Relaxed structures from a DFT study of the etch step (*O)2HfF2 + HF(g) → (*O)HfF3 + *OH (HF breaking the Hf-O back bond; once the site has reacted with 1 HF; Hf in place of the reacting Si atom; the site also has a dative bond to *OH) on α-cristobalite SiO2(101) with 4.9 single silanols per nm²

They can include metastable forms, forms that only their symmetry keeps from distorting, and reference structures, such as a clean host or a free molecule. Many lattices were held, and may come from another functional. Learned potentials proposed many of the starting structures, and made any amorphous part.

A slab (3 F, 17 H, 1 Hf, 63 O and 31 Si atoms), relaxed in r2SCAN+rVV10 with the first 40 atoms held:
115
Lattice="12.8567 0 0 -2.0524 12.6918 0 0 0 25" pbc="T T F"
H 7.08 2.814 6
H 3.353 5.987 6
H -0.375 9.16 6
H 8.755 12.333 6
H 1.73 0.184 6.474
H 10.859 3.357 6.474
H 7.132 6.53 6.474
H 3.405 9.703 6.474
O 5.86 1.102 7.332
O 2.133 4.275 7.332
O 11.262 7.448 7.332
O 7.535 10.621 7.332
Si 6.589 2.542 7.355
Si 2.862 5.715 7.355
Si -0.866 8.888 7.355
Si 8.264 12.061 7.355
Si 2.254 0.295 7.843
O 9.267 0.518 7.774
Si 11.383 3.467 7.843
O 5.539 3.691 7.774
Si 7.656 6.64 7.843
O 1.812 6.864 7.774
Si 3.929 9.813 7.843
O 10.941 10.037 7.774
O 0 2.816 7.898
O 9.129 5.989 7.898
O 5.402 9.162 7.898
O 1.675 12.335 7.898
Si 5.232 0.017 8.345
O 2.383 1.84 8.29
Si 1.505 3.19 8.345
O 11.512 5.013 8.29
Si 10.634 6.363 8.345
O 7.785 8.186 8.29
Si 6.907 9.536 8.345
O 4.058 11.358 8.29
O 7.806 2.577 8.414
O 4.078 5.75 8.414
O 0.351 8.923 8.414
O 9.481 12.096 8.414
Si 10.78 11.238 8.849
Si 9.105 1.717 8.856
O 10.408 2.67 8.867
Si 5.378 4.892 8.85
O 6.676 5.854 8.862
Si 1.649 8.063 8.852
O 2.952 9.024 8.865
O -0.773 12.191 8.863
O 5.266 0.61 9.849
O 1.552 3.883 9.8
O 10.643 7.039 9.811
O 6.926 10.162 9.834
O 5.2 4.294 10.335
O 1.451 7.483 10.344
O 10.56 10.664 10.34
O 8.916 1.1 10.353
H 5.47 11.974 10.847
O 0.14 2.226 11.204
Si 0.888 3.66 11.247
Si 4.5 0.465 11.272
O 9.114 5.505 11.262
Si 9.978 6.869 11.271
Si 6.292 9.951 11.298
O 1.641 11.748 11.264
O 5.398 8.619 11.366
O 3.497 1.721 11.482
O 5.362 11.311 11.549
O -0.15 4.851 11.57
O 9.022 8.126 11.609
Si 9.491 1.466 11.848
Si 5.7 4.525 11.86
Si 1.938 7.701 11.875
Si 11.081 10.904 11.854
O 9.638 3.063 12
O 10.955 0.81 12.067
O 7.172 3.906 12.091
O 3.402 7.07 12.103
O -0.343 10.193 12.064
O 5.797 6.103 12.189
O 2.057 9.277 12.228
O -1.57 12.476 12.162
Si 12.508 1.16 12.322
Si 8.708 4.35 12.326
Si 1.186 10.632 12.347
O 2.037 3.701 12.387
O 11.156 6.833 12.375
Si 4.941 7.449 12.42
O 7.418 9.998 12.437
O 5.57 0.499 12.465
Si 3.346 2.798 12.696
Si -0.394 5.957 12.734
O 4.653 3.742 12.813
O 0.884 6.947 12.843
Si 8.786 9.194 12.812
O 10.009 10.249 12.866
O 8.53 0.82 12.959
Hf 4.91 12.418 13.566
O -0.127 1.794 13.805
O 8.899 4.856 13.848
O 1.414 11.322 13.805
O 5.247 7.934 13.93
F 4.546 10.543 13.985
O 2.992 2.059 14.101
O -0.754 5.227 14.142
H 4.979 8.844 14.146
H 0.777 1.744 14.151
H 9.794 5.043 14.159
H 7.317 12.513 14.208
H -0.34 4.379 14.335
O 8.66 8.513 14.264
H 3.624 1.424 14.456
H 7.843 8.045 14.471
H 1.5 10.743 14.568
F 6.88 11.847 14.73
F 6.387 0.541 15.187

A slab (3 F, 17 H, 1 Hf, 63 O and 31 Si atoms), relaxed in r2SCAN+rVV10 with the first 40 atoms held:
115
Lattice="12.8567 0 0 -2.0524 12.6918 0 0 0 25" pbc="T T F"
H 7.08 2.814 6
H 3.353 5.987 6
H -0.375 9.16 6
H 8.755 12.333 6
H 1.73 0.184 6.474
H 10.859 3.357 6.474
H 7.132 6.53 6.474
H 3.405 9.703 6.474
O 5.86 1.102 7.332
O 2.133 4.275 7.332
O 11.262 7.448 7.332
O 7.535 10.621 7.332
Si 6.589 2.542 7.355
Si 2.862 5.715 7.355
Si -0.866 8.888 7.355
Si 8.264 12.061 7.355
Si 2.254 0.295 7.843
O 9.267 0.518 7.774
Si 11.383 3.467 7.843
O 5.539 3.691 7.774
Si 7.656 6.64 7.843
O 1.812 6.864 7.774
Si 3.929 9.813 7.843
O 10.941 10.037 7.774
O 0 2.816 7.898
O 9.129 5.989 7.898
O 5.402 9.162 7.898
O 1.675 12.335 7.898
Si 5.232 0.017 8.345
O 2.383 1.84 8.29
Si 1.505 3.19 8.345
O 11.512 5.013 8.29
Si 10.634 6.363 8.345
O 7.785 8.186 8.29
Si 6.907 9.536 8.345
O 4.058 11.358 8.29
O 7.806 2.577 8.414
O 4.078 5.75 8.414
O 0.351 8.923 8.414
O 9.481 12.096 8.414
Si 9.104 1.72 8.849
Si 10.779 11.236 8.849
O 10.409 2.668 8.869
Si 5.377 4.892 8.854
O 6.678 5.851 8.863
Si 1.647 8.062 8.851
O 2.953 9.022 8.867
O -0.774 12.19 8.864
O 5.286 0.61 9.843
O 1.567 3.869 9.806
O 10.671 7.031 9.812
O 6.908 10.172 9.836
O 5.199 4.306 10.346
O 1.439 7.466 10.334
O 10.54 10.661 10.334
O 8.917 1.126 10.36
H 5.042 11.687 11.009
O 0.194 2.177 11.207
O 9.167 5.467 11.247
Si 4.59 0.414 11.301
Si 0.936 3.615 11.263
Si 10.029 6.833 11.276
O 5.516 8.492 11.316
Si 6.353 9.864 11.316
O 1.744 11.686 11.259
O 3.56 1.636 11.565
O -0.113 4.788 11.61
O 9.069 8.074 11.631
O 5.365 11.136 11.736
Si 9.559 1.475 11.805
Si -1.736 10.861 11.834
Si 5.727 4.487 11.87
Si 1.968 7.661 11.853
O -0.294 10.159 11.947
O 10.994 0.79 12.046
O 9.675 3.05 12.048
O 7.208 3.866 12.043
O 3.438 7.018 12.013
O 2.104 9.229 12.22
O -1.535 12.429 12.172
Si 12.558 1.115 12.326
Si 8.726 4.34 12.322
O 5.833 6.047 12.271
Si 1.219 10.581 12.327
O 5.74 0.416 12.408
O 2.093 3.642 12.392
O 11.207 6.785 12.378
Si 4.962 7.397 12.398
O 7.489 9.933 12.436
Si 3.396 2.745 12.742
O 4.706 3.688 12.83
Si -0.344 5.915 12.755
O 0.942 6.895 12.839
Si 8.853 9.145 12.835
O 10.087 10.185 12.868
O 8.613 0.78 12.986
H 9.193 0.32 13.633
O -0.106 1.748 13.81
O 8.871 4.86 13.842
O 1.296 11.208 13.822
Hf 4.837 12.203 13.752
O 5.171 7.956 13.899
H 4.734 8.789 14.141
F 3.989 10.492 14.145
H 0.78 1.666 14.193
O 3.043 2.058 14.171
H 9.752 5.076 14.176
O -0.707 5.217 14.176
O 8.738 8.467 14.288
H -0.273 4.388 14.401
H 1.951 10.808 14.405
H 7.895 8.078 14.542
H 3.702 1.486 14.583
F 6.516 11.669 14.627
F 6.126 0.52 15.176

A slab (3 F, 17 H, 1 Hf, 63 O and 31 Si atoms), relaxed in r2SCAN+rVV10 with the first 40 atoms held:
115
Lattice="12.8567 0 0 -2.0524 12.6918 0 0 0 25" pbc="T T F"
H 7.08 2.814 6
H 3.353 5.987 6
H -0.375 9.16 6
H 8.755 12.333 6
H 1.73 0.184 6.474
H 10.859 3.357 6.474
H 7.132 6.53 6.474
H 3.405 9.703 6.474
O 5.86 1.102 7.332
O 2.133 4.275 7.332
O 11.262 7.448 7.332
O 7.535 10.621 7.332
Si 6.589 2.542 7.355
Si 2.862 5.715 7.355
Si -0.866 8.888 7.355
Si 8.264 12.061 7.355
Si 2.254 0.295 7.843
O 9.267 0.518 7.774
Si 11.383 3.467 7.843
O 5.539 3.691 7.774
Si 7.656 6.64 7.843
O 1.812 6.864 7.774
Si 3.929 9.813 7.843
O 10.941 10.037 7.774
O 0 2.816 7.898
O 9.129 5.989 7.898
O 5.402 9.162 7.898
O 1.675 12.335 7.898
Si 5.232 0.017 8.345
O 2.383 1.84 8.29
Si 1.505 3.19 8.345
O 11.512 5.013 8.29
Si 10.634 6.363 8.345
O 7.785 8.186 8.29
Si 6.907 9.536 8.345
O 4.058 11.358 8.29
O 7.806 2.577 8.414
O 4.078 5.75 8.414
O 0.351 8.923 8.414
O 9.481 12.096 8.414
Si 9.108 1.721 8.846
Si 5.376 4.889 8.847
Si 1.651 8.057 8.845
Si 10.782 11.239 8.849
O 10.408 2.677 8.863
O 6.675 5.851 8.864
O 2.948 9.025 8.868
O -0.773 12.193 8.864
O 5.274 0.655 9.828
O 1.559 3.864 9.809
O 10.66 7.033 9.812
O 6.83 10.166 9.851
O 8.959 1.114 10.339
O 5.184 4.257 10.317
O 1.477 7.399 10.309
O 10.591 10.664 10.348
O 1.634 11.728 11.116
Si 4.506 0.451 11.232
O 0.154 2.208 11.231
Si 0.915 3.636 11.265
O 9.139 5.479 11.252
Si 9.996 6.846 11.271
Si 6.255 9.906 11.344
O 5.454 8.513 11.392
O 3.484 1.678 11.49
H 5.413 11.983 11.542
O -0.112 4.835 11.597
O 9.04 8.1 11.603
Si 9.529 1.462 11.821
Si 5.726 4.446 11.831
Si 1.973 7.647 11.828
O 5.175 11.082 11.826
Si 11.086 10.897 11.871
O 9.69 3.052 12.024
O 7.205 3.83 12.009
O 2.088 9.249 12.046
O 10.971 0.796 12.112
O 3.425 7.024 12.127
O -0.324 10.2 12.116
O 5.834 6.015 12.175
Si 1.227 10.594 12.179
O -1.558 12.462 12.197
Si 8.717 4.318 12.303
O 5.545 0.384 12.447
Si 12.525 1.15 12.359
O 2.068 3.665 12.404
O 11.172 6.808 12.379
Si 4.983 7.353 12.437
O 7.454 9.992 12.408
Si 3.369 2.75 12.714
Si -0.366 5.953 12.745
O 8.434 0.788 12.803
O 4.698 3.665 12.805
O 0.9 6.966 12.826
Si 8.795 9.17 12.803
O 10.038 10.205 12.875
O 1.686 11.274 13.63
H 8.714 0.416 13.653
O -0.094 1.786 13.837
O 8.832 4.833 13.831
Hf 4.033 11.873 13.909
O 5.319 7.778 13.958
O 3.038 2.016 14.125
H 0.813 1.74 14.176
H 9.703 5.066 14.174
O -0.698 5.248 14.169
O 8.645 8.477 14.248
H 4.845 8.555 14.299
F 3.887 9.973 14.317
H -0.293 4.395 14.361
H 7.806 8.044 14.444
H 1.43 10.79 14.425
H 3.721 1.49 14.566
F 5.74 12.058 14.782
F 5.163 0.145 15.289

A slab (3 F, 17 H, 1 Hf, 63 O and 31 Si atoms), relaxed in r2SCAN+rVV10 with the first 40 atoms held:
115
Lattice="12.8567 0 0 -2.0524 12.6918 0 0 0 25" pbc="T T F"
H 7.08 2.814 6
H 3.353 5.987 6
H -0.375 9.16 6
H 8.755 12.333 6
H 1.73 0.184 6.474
H 10.859 3.357 6.474
H 7.132 6.53 6.474
H 3.405 9.703 6.474
O 5.86 1.102 7.332
O 2.133 4.275 7.332
O 11.262 7.448 7.332
O 7.535 10.621 7.332
Si 6.589 2.542 7.355
Si 2.862 5.715 7.355
Si -0.866 8.888 7.355
Si 8.264 12.061 7.355
Si 2.254 0.295 7.843
O 9.267 0.518 7.774
Si 11.383 3.467 7.843
O 5.539 3.691 7.774
Si 7.656 6.64 7.843
O 1.812 6.864 7.774
Si 3.929 9.813 7.843
O 10.941 10.037 7.774
O 0 2.816 7.898
O 9.129 5.989 7.898
O 5.402 9.162 7.898
O 1.675 12.335 7.898
Si 5.232 0.017 8.345
O 2.383 1.84 8.29
Si 1.505 3.19 8.345
O 11.512 5.013 8.29
Si 10.634 6.363 8.345
O 7.785 8.186 8.29
Si 6.907 9.536 8.345
O 4.058 11.358 8.29
O 7.806 2.577 8.414
O 4.078 5.75 8.414
O 0.351 8.923 8.414
O 9.481 12.096 8.414
Si 5.381 4.896 8.84
Si 9.1 1.714 8.857
O 10.407 2.665 8.867
O 6.677 5.858 8.863
Si 1.65 8.063 8.855
O 2.953 9.024 8.863
Si 10.778 11.237 8.851
O -0.774 12.192 8.864
O 1.574 3.843 9.824
O 10.652 7.045 9.808
O 6.926 10.175 9.828
O 5.261 0.608 9.851
O 8.862 1.102 10.344
O 5.221 4.29 10.323
O 1.474 7.471 10.345
O 10.556 10.661 10.339
H 5.373 11.921 10.811
O 0.158 2.202 11.248
O 1.639 11.715 11.243
Si 4.494 0.426 11.269
Si 0.924 3.621 11.282
O 9.206 5.446 11.255
Si 10.016 6.844 11.277
Si 6.31 9.956 11.297
O 5.423 8.619 11.359
O 3.5 1.69 11.515
O 5.343 11.291 11.55
O -0.087 4.832 11.607
O 9.02 8.066 11.632
Si 9.511 1.401 11.822
Si 5.771 4.541 11.824
O 10.966 0.71 11.875
Si 1.98 7.701 11.871
Si 11.09 10.866 11.854
O 9.684 2.994 12.023
O -0.332 10.154 12.033
O 7.229 3.896 12.052
O 3.444 7.058 12.095
O 5.859 6.114 12.159
O 2.11 9.281 12.189
O -1.558 12.435 12.202
Si 12.472 1.098 12.301
Si 8.775 4.301 12.319
Si 1.189 10.6 12.349
O 2.07 3.633 12.442
O 11.208 6.831 12.364
Si 4.982 7.447 12.409
O 7.45 9.999 12.418
O 5.565 0.467 12.459
Si 3.434 2.81 12.684
Si -0.345 5.96 12.749
O 4.72 3.769 12.785
O 0.932 6.949 12.847
Si 8.792 9.162 12.815
O 10.037 10.187 12.867
O 8.582 0.757 12.961
Hf 4.958 12.468 13.533
O 12.574 1.74 13.789
O 8.936 4.82 13.839
O 1.431 11.165 13.842
O 5.301 7.914 13.921
O 3.354 2.092 14.175
H 9.824 5.005 14.172
O -0.714 5.24 14.159
H 5.108 8.836 14.163
F 5.051 10.623 14.151
H -0.316 4.383 14.348
O 8.628 8.5 14.272
H 0.755 11.703 14.283
H 0.22 1.216 14.433
H 7.805 8.034 14.459
H 4.212 1.98 14.611
H 2.404 1.079 14.686
F 1.797 0.368 14.985
F 6.487 0.672 15.139

A slab (3 F, 17 H, 1 Hf, 63 O and 31 Si atoms), relaxed in r2SCAN+rVV10 with the first 40 atoms held:
115
Lattice="12.8567 0 0 -2.0524 12.6918 0 0 0 25" pbc="T T F"
H 7.08 2.814 6
H 3.353 5.987 6
H -0.375 9.16 6
H 8.755 12.333 6
H 1.73 0.184 6.474
H 10.859 3.357 6.474
H 7.132 6.53 6.474
H 3.405 9.703 6.474
O 5.86 1.102 7.332
O 2.133 4.275 7.332
O 11.262 7.448 7.332
O 7.535 10.621 7.332
Si 6.589 2.542 7.355
Si 2.862 5.715 7.355
Si -0.866 8.888 7.355
Si 8.264 12.061 7.355
Si 2.254 0.295 7.843
O 9.267 0.518 7.774
Si 11.383 3.467 7.843
O 5.539 3.691 7.774
Si 7.656 6.64 7.843
O 1.812 6.864 7.774
Si 3.929 9.813 7.843
O 10.941 10.037 7.774
O 0 2.816 7.898
O 9.129 5.989 7.898
O 5.402 9.162 7.898
O 1.675 12.335 7.898
Si 5.232 0.017 8.345
O 2.383 1.84 8.29
Si 1.505 3.19 8.345
O 11.512 5.013 8.29
Si 10.634 6.363 8.345
O 7.785 8.186 8.29
Si 6.907 9.536 8.345
O 4.058 11.358 8.29
O 7.806 2.577 8.414
O 4.078 5.75 8.414
O 0.351 8.923 8.414
O 9.481 12.096 8.414
Si 1.651 8.062 8.85
Si 10.774 11.239 8.841
Si 9.106 1.715 8.859
O 10.408 2.671 8.864
Si 5.379 4.893 8.85
O 6.677 5.854 8.863
O 2.949 9.029 8.868
O -0.768 12.181 8.868
O 1.575 3.882 9.8
O 10.655 7.035 9.812
O 6.908 10.176 9.827
O 5.269 0.578 9.866
O 8.925 1.096 10.346
O 5.2 4.3 10.338
O 1.473 7.466 10.341
O 10.507 10.662 10.321
H 5.358 11.93 10.912
O 0.262 2.147 11.191
O 9.207 5.409 11.242
Si 4.58 0.47 11.331
Si 0.94 3.612 11.252
Si 10.012 6.807 11.276
Si 6.303 9.956 11.305
O 5.448 8.593 11.371
O 1.73 11.737 11.399
O 3.54 1.699 11.524
O -0.132 4.769 11.593
O 9.023 8.029 11.641
O 5.3 11.244 11.596
Si 9.542 1.38 11.842
Si 11.072 10.847 11.818
O 11.032 0.76 11.95
Si 5.744 4.516 11.852
Si 1.979 7.645 11.868
O -0.344 10.103 11.904
O 7.21 3.875 12.04
O 9.667 2.975 12.076
O 3.451 7.041 12.093
O 5.849 6.087 12.206
O 2.077 9.23 12.234
O -1.52 12.396 12.192
Si 12.561 1.097 12.294
Si 8.749 4.283 12.322
Si 1.149 10.539 12.284
O 2.088 3.685 12.391
O 11.206 6.791 12.367
Si 4.991 7.435 12.426
O 7.48 9.988 12.392
O 5.66 0.547 12.504
Si 3.402 2.8 12.718
Si -0.359 5.898 12.738
O 4.707 3.742 12.825
O 0.929 6.882 12.831
Si 8.799 9.14 12.808
O 8.619 0.649 12.911
O 10.069 10.146 12.862
Hf 4.996 12.502 13.696
O -0.116 1.751 13.775
O 8.887 4.851 13.829
O 5.264 7.932 13.937
O 1.13 11.093 13.861
O 3.075 2.083 14.144
H 5.201 8.882 14.14
H 0.771 1.699 14.157
H 9.773 4.999 14.184
O -0.707 5.19 14.158
F 5.309 10.641 14.218
H -0.355 4.307 14.318
O 8.65 8.501 14.277
H 7.85 7.998 14.471
H 0.619 10.565 14.486
H 2.262 11.634 14.462
H 3.812 1.731 14.654
F 3.086 12.033 14.88
F 7.159 0.888 15.259

A slab (3 F, 17 H, 1 Hf, 63 O and 31 Si atoms), relaxed in r2SCAN+rVV10 with the first 40 atoms held:
115
Lattice="12.8567 0 0 -2.0524 12.6918 0 0 0 25" pbc="T T F"
H 7.08 2.814 6
H 3.353 5.987 6
H -0.375 9.16 6
H 8.755 12.333 6
H 1.73 0.184 6.474
H 10.859 3.357 6.474
H 7.132 6.53 6.474
H 3.405 9.703 6.474
O 5.86 1.102 7.332
O 2.133 4.275 7.332
O 11.262 7.448 7.332
O 7.535 10.621 7.332
Si 6.589 2.542 7.355
Si 2.862 5.715 7.355
Si -0.866 8.888 7.355
Si 8.264 12.061 7.355
Si 2.254 0.295 7.843
O 9.267 0.518 7.774
Si 11.383 3.467 7.843
O 5.539 3.691 7.774
Si 7.656 6.64 7.843
O 1.812 6.864 7.774
Si 3.929 9.813 7.843
O 10.941 10.037 7.774
O 0 2.816 7.898
O 9.129 5.989 7.898
O 5.402 9.162 7.898
O 1.675 12.335 7.898
Si 5.232 0.017 8.345
O 2.383 1.84 8.29
Si 1.505 3.19 8.345
O 11.512 5.013 8.29
Si 10.634 6.363 8.345
O 7.785 8.186 8.29
Si 6.907 9.536 8.345
O 4.058 11.358 8.29
O 7.806 2.577 8.414
O 4.078 5.75 8.414
O 0.351 8.923 8.414
O 9.481 12.096 8.414
Si 9.107 1.718 8.858
O 10.408 2.672 8.866
Si 5.376 4.89 8.853
O 6.675 5.853 8.863
Si 1.65 8.062 8.852
O 2.953 9.026 8.866
Si 10.781 11.238 8.851
O -0.772 12.191 8.862
O 1.553 3.913 9.779
O 10.635 7.036 9.813
O 6.915 10.159 9.835
O 5.256 0.606 9.856
O 5.195 4.281 10.335
O 1.458 7.475 10.341
O 10.576 10.662 10.343
O 8.928 1.108 10.356
H 5.285 11.842 10.758
O 0.206 2.217 11.185
Si 0.902 3.676 11.229
Si 4.479 0.461 11.279
O 9.121 5.482 11.264
Si 9.973 6.855 11.275
Si 6.3 9.921 11.301
O 1.658 11.724 11.259
O 5.431 8.576 11.376
O 3.472 1.702 11.52
O 5.312 11.256 11.533
O -0.165 4.842 11.555
O 9.009 8.108 11.618
Si 9.535 1.445 11.844
Si 5.701 4.488 11.863
Si 1.944 7.687 11.873
Si -1.763 10.902 11.86
O 11.009 0.817 12.01
O 9.645 3.04 12.041
O 7.177 3.873 12.078
O 3.409 7.056 12.103
O -0.336 10.177 12.087
O 5.796 6.063 12.204
O 2.07 9.264 12.22
O -1.538 12.47 12.169
Si 12.552 1.165 12.31
O 2.07 3.765 12.338
Si 8.708 4.329 12.331
Si 1.195 10.618 12.349
O 11.154 6.826 12.377
Si 4.95 7.414 12.431
O 7.428 10.014 12.431
O 5.571 0.491 12.463
Si 3.32 2.807 12.719
Si -0.396 5.943 12.728
O 4.67 3.696 12.827
O 0.883 6.933 12.833
Si 8.791 9.194 12.811
O 8.586 0.752 12.942
O 10.019 10.238 12.863
Hf 4.978 12.429 13.459
O -0.09 1.824 13.78
O 8.873 4.858 13.849
O 1.47 11.325 13.787
O 5.257 7.894 13.94
H 0.827 1.822 14.107
O 2.863 2.133 14.11
O -0.745 5.202 14.131
F 5.007 10.584 14.092
H 9.766 5.027 14.177
H 5.093 8.826 14.159
H -0.361 4.332 14.293
O 8.655 8.527 14.269
H 7.872 7.995 14.452
H 1.233 10.875 14.601
H 3.455 1.657 14.724
F 6.621 0.498 15.208
H 5.216 0.778 15.781
F 4.297 0.912 15.989

A slab (3 F, 17 H, 1 Hf, 63 O and 31 Si atoms), relaxed in r2SCAN+rVV10 with the first 40 atoms held:
115
Lattice="12.8567 0 0 -2.0524 12.6918 0 0 0 25" pbc="T T F"
H 7.08 2.814 6
H 3.353 5.987 6
H -0.375 9.16 6
H 8.755 12.333 6
H 1.73 0.184 6.474
H 10.859 3.357 6.474
H 7.132 6.53 6.474
H 3.405 9.703 6.474
O 5.86 1.102 7.332
O 2.133 4.275 7.332
O 11.262 7.448 7.332
O 7.535 10.621 7.332
Si 6.589 2.542 7.355
Si 2.862 5.715 7.355
Si -0.866 8.888 7.355
Si 8.264 12.061 7.355
Si 2.254 0.295 7.843
O 9.267 0.518 7.774
Si 11.383 3.467 7.843
O 5.539 3.691 7.774
Si 7.656 6.64 7.843
O 1.812 6.864 7.774
Si 3.929 9.813 7.843
O 10.941 10.037 7.774
O 0 2.816 7.898
O 9.129 5.989 7.898
O 5.402 9.162 7.898
O 1.675 12.335 7.898
Si 5.232 0.017 8.345
O 2.383 1.84 8.29
Si 1.505 3.19 8.345
O 11.512 5.013 8.29
Si 10.634 6.363 8.345
O 7.785 8.186 8.29
Si 6.907 9.536 8.345
O 4.058 11.358 8.29
O 7.806 2.577 8.414
O 4.078 5.75 8.414
O 0.351 8.923 8.414
O 9.481 12.096 8.414
Si 1.645 8.061 8.849
Si 10.781 11.24 8.848
Si 9.106 1.717 8.858
O 10.406 2.673 8.865
Si 5.377 4.894 8.854
O 6.676 5.855 8.861
O 2.955 9.015 8.866
O -0.772 12.191 8.864
O 1.544 3.876 9.801
O 10.656 7.043 9.806
O 5.268 0.594 9.858
O 6.955 10.129 9.858
O 1.406 7.463 10.325
O 10.553 10.675 10.342
O 8.921 1.104 10.352
O 5.194 4.333 10.354
H 5.569 11.977 10.96
O 0.104 2.214 11.191
Si 0.864 3.641 11.239
O 9.088 5.482 11.199
Si 9.97 6.829 11.244
Si 4.494 0.435 11.282
Si 6.287 9.9 11.296
O 1.639 11.715 11.252
O 5.4 8.574 11.353
O 3.484 1.694 11.473
O -0.175 4.835 11.555
O 8.995 8.084 11.577
O 5.409 11.269 11.61
Si 9.449 1.479 11.868
Si 5.666 4.534 11.893
Si 1.892 7.681 11.853
Si 11.071 10.922 11.857
O 9.62 3.079 12.018
O 3.357 7.034 12.039
O 10.909 0.82 12.097
O 7.145 3.935 12.12
O -0.361 10.213 12.073
O 2.037 9.253 12.19
O -1.616 12.488 12.194
Si 12.461 1.176 12.337
Si 8.688 4.364 12.312
O 5.749 6.105 12.29
O 2.014 3.68 12.377
O 11.117 6.798 12.375
Si 4.865 7.446 12.43
Si 1.178 10.614 12.358
O 5.527 0.47 12.507
O 7.41 9.908 12.499
Si 3.316 2.766 12.686
Si -0.421 5.928 12.729
O 4.619 3.718 12.815
O 0.846 6.93 12.831
Si 8.846 9.112 12.809
O 9.988 10.234 12.845
O 8.405 0.883 12.907
H 7.014 10.678 13.632
Hf 4.903 12.452 13.627
O -0.148 1.851 13.797
O 8.91 4.963 13.801
O 5.059 8.033 13.918
O 1.348 11.207 13.858
F 4.1 10.649 13.972
H 0.76 1.786 14.134
O 2.94 2.023 14.085
H 9.82 5.026 14.126
O -0.78 5.183 14.128
H 4.672 8.906 14.107
H -0.397 4.312 14.29
O 8.758 8.445 14.264
H 2.172 10.934 14.286
H 3.498 1.3 14.392
H 8.212 7.665 14.408
F 6.628 11.259 14.353
F 6.517 0.564 15.289
